Relaxed point defects in VO7P2 (Fdd2)

Each is one defect in a periodic cell, named by the atoms that it adds and removes. Nearby atoms may have rearranged, and its site needn't be the most stable one. Unless it was free, the lattice is the bulk crystal's, which may come from another functional.

One V vacancy (O42P12V5, net moment 1 μB), relaxed in r2SCAN+U:
59
Lattice="7.7577 0 6.3701 7.7577 0 -6.3701 0 7.7979 -6.3701" pbc="T T T"
P 8.427 4.548 -8.867
O 5.992 7.327 -8.718
O 8.215 5.892 -8.276
P 4.669 7.114 -8.038
O 8.161 3.391 -7.837
O 5.711 3.41 -7.459
O 4.425 5.799 -7.398
O 10.932 7.397 -6.965
O 13.451 7.342 -6.812
P 6.998 3.154 -6.72
P 12.248 7.112 -6.037
O 7.261 1.976 -5.919
O 7.224 4.513 -5.804
O 3.842 3.925 -5.435
O 9.714 4.396 -5.431
O 11.965 5.834 -5.312
O 1.069 6.255 -5.241
V 11.599 3.938 -4.964
O 3.544 7.374 -4.907
P 8.405 4.663 -4.79
O 5.953 7.42 -4.23
O 8.217 5.999 -4.117
O 8.223 3.546 -3.661
P 4.545 7.168 -3.728
O 15.037 4.35 -3.613
O 11.585 3.932 -3.378
O 5.744 3.55 -3.308
O 1.968 4.274 -3.176
O 3.479 2.017 -3.137
O 4.279 5.846 -3.118
V 3.865 3.928 -2.782
O 11.982 0.549 -2.716
P 7.039 3.231 -2.665
O 11.275 7.323 -2.75
O 9.498 0.489 -2.361
O 7.271 1.918 -2.028
P 10.803 0.753 -1.663
V 7.747 0.006 -1.632
O 7.25 4.379 -1.526
O 3.918 3.922 -1.2
O 10.991 2.096 -1.056
O 9.747 4.552 -1.085
O 4.534 0.496 -0.626
V 11.644 3.933 -0.648
P 8.403 4.566 -0.499
O 2.018 0.387 -0.352
O 7.74 0.059 -0.046
O 7.91 5.949 0.178
P 3.244 0.73 0.353
O 8.254 3.465 0.612
O 3.488 2.041 1.023
O 5.772 3.492 0.994
O 12.035 0.501 1.44
P 7.058 3.229 1.672
O 9.596 0.462 2.059
O 7.335 1.884 2.253
V 7.786 0.025 2.491
P 10.997 0.704 2.593
O 7.815 0.04 4.029
